Relaxed surfaces of AlNiCu (P3m1)

Miller indices refer to the conventional cell with roughly a = 4.0 Å, c = 5.0 Å. A slab's termination, or an adsorbate's site, needn't be the most stable one. Unless it was free, the lattice is the bulk crystal's, which may come from another functional.

A (01-12) slab (12 Al, 12 Cu and 12 Ni atoms), relaxed in r2SCAN with the first 12 atoms held:
36
Lattice="4.029 0 0 0 8.5818 0 0 0 24.4074" pbc="T T F"
Al 0 8.57 11.132
Ni 2.014 1.338 11.245
Cu 0 2.822 11.169
Cu 2.014 4.257 11.162
Al 0 5.649 11.217
Ni 2.014 7.12 11.159
Ni 0 1.376 13.19
Al 2.014 2.826 13.162
Cu 2.014 5.66 13.2
Cu 0 7.095 13.193
Al 2.014 8.486 13.248
Ni 0 4.175 13.276
Al 0 2.898 6.984
Cu 2.014 7.186 7.122
Al 0 8.578 7.062
Ni 2.014 1.454 7.229
Cu 0 5.704 7.171
Ni 2.014 4.192 7.28
Cu 0 1.401 9.108
Al 2.014 5.741 9.092
Al 2.014 2.804 9.21
Ni 0 4.268 9.153
Ni 0 7.105 9.205
Cu 2.014 8.554 9.178
Ni 2.014 4.231 15.218
Al 0 5.666 15.198
Cu 0 8.483 15.181
Cu 2.014 1.316 15.251
Al 0 2.772 15.274
Ni 2.014 7.046 15.298
Ni 0 1.288 17.143
Cu 2.014 2.751 17.23
Ni 0 7.05 17.151
Cu 0 4.223 17.27
Al 2.014 5.658 17.342
Al 2.014 8.497 17.357

A (0001) slab (6 Al, 6 Cu and 6 Ni atoms), relaxed in r2SCAN with the first 6 atoms held:
18
Lattice="4.029 0 0 -2.0145 3.4892 0 0 0 28.284" pbc="T T F"
Cu 2.014 1.163 12.065
Al 0 0 12.83
Ni 0 2.326 13.734
Al 2.014 1.163 14.6
Ni 0 0 15.293
Cu 0 2.326 16.219
Cu 2.014 1.163 7.249
Al 0 0 7.893
Ni 0 2.326 8.564
Al 2.014 1.163 9.646
Ni 0 0 10.305
Cu 0 2.326 11.17
Cu 2.014 1.163 17.109
Al 0 0 17.792
Ni 0 2.326 18.689
Al 2.014 1.163 19.744
Ni 0 0 20.173
Cu 0 2.326 21.038

A (11-20) slab (12 Al, 12 Cu and 12 Ni atoms), relaxed in r2SCAN:
36
Lattice="4.9949 0 0 0 6.9784 0 0 0 24.2124" pbc="T T F"
Al 4.982 6.924 6.935
Al 1.682 2.354 7.038
Cu 4.154 2.286 7.073
Cu 3.316 4.668 7.089
Ni 2.474 0.05 7.163
Ni 0.821 4.651 7.209
Ni 0.849 1.147 9.087
Cu 3.343 1.179 9.129
Ni 2.429 3.481 9.082
Al 4.94 3.474 9.078
Al 1.735 5.817 9.086
Cu 4.203 5.85 9.066
Al 4.959 0.004 11.106
Al 1.726 2.316 11.094
Cu 4.188 2.335 11.105
Ni 0.867 4.646 11.083
Cu 3.352 4.656 11.09
Ni 2.426 6.967 11.102
Ni 0.867 1.157 13.13
Cu 3.352 1.167 13.122
Ni 2.426 3.478 13.11
Al 4.959 3.493 13.107
Al 1.726 5.805 13.118
Cu 4.188 5.824 13.108
Al 1.735 2.328 15.127
Cu 4.203 2.361 15.147
Ni 0.849 4.637 15.126
Cu 3.343 4.669 15.084
Ni 2.429 6.97 15.13
Al 4.94 6.963 15.135
Ni 0.821 1.162 17.003
Ni 2.474 3.539 17.05
Cu 3.316 1.179 17.123
Cu 4.154 5.775 17.139
Al 1.682 5.843 17.174
Al 4.982 3.434 17.278

A (10-10) slab (16 Al, 16 Cu and 16 Ni atoms), relaxed in r2SCAN with the first 20 atoms held:
48
Lattice="4.9949 0 0 0 8.0579 0 0 0 28.0968" pbc="T T F"
Al 1.725 2.014 11.722
Cu 4.185 2.014 11.722
Al 1.725 6.043 11.722
Cu 4.185 6.043 11.722
Ni 2.418 0 12.885
Al 4.95 0 12.885
Ni 2.418 4.029 12.885
Al 4.95 4.029 12.885
Ni 0.859 2.014 14.048
Cu 3.344 2.014 14.048
Ni 0.859 6.043 14.048
Cu 3.344 6.043 14.048
Al 1.725 0 15.211
Cu 4.185 0 15.211
Al 1.725 4.029 15.211
Cu 4.185 4.029 15.211
Ni 2.418 2.014 16.375
Al 4.95 2.014 16.375
Ni 2.418 6.043 16.375
Al 4.95 6.043 16.375
Cu 3.083 6.043 7.199
Ni 0.564 6.043 7.315
Al 1.641 4.048 8.184
Cu 4.116 4.044 8.212
Al 1.641 8.039 8.184
Cu 4.116 8.043 8.212
Ni 2.491 2.014 9.269
Al 4.984 2.014 9.326
Ni 2.387 6.043 9.465
Al 4.903 6.043 9.471
Ni 0.874 0.022 10.561
Cu 3.347 0.018 10.562
Ni 0.874 4.007 10.561
Cu 3.347 4.011 10.562
Cu 3.354 4.053 17.51
Cu 3.354 8.034 17.51
Ni 0.848 4.055 17.558
Ni 0.848 8.032 17.558
Al 1.772 2.014 18.611
Cu 4.245 2.014 18.64
Al 1.674 6.043 18.788
Cu 4.103 6.043 18.859
Ni 2.511 0.058 19.781
Ni 2.511 3.971 19.781
Al 0.023 0.004 19.983
Al 0.023 4.025 19.983
Ni 1.05 2.014 20.767
Cu 3.522 2.014 20.898
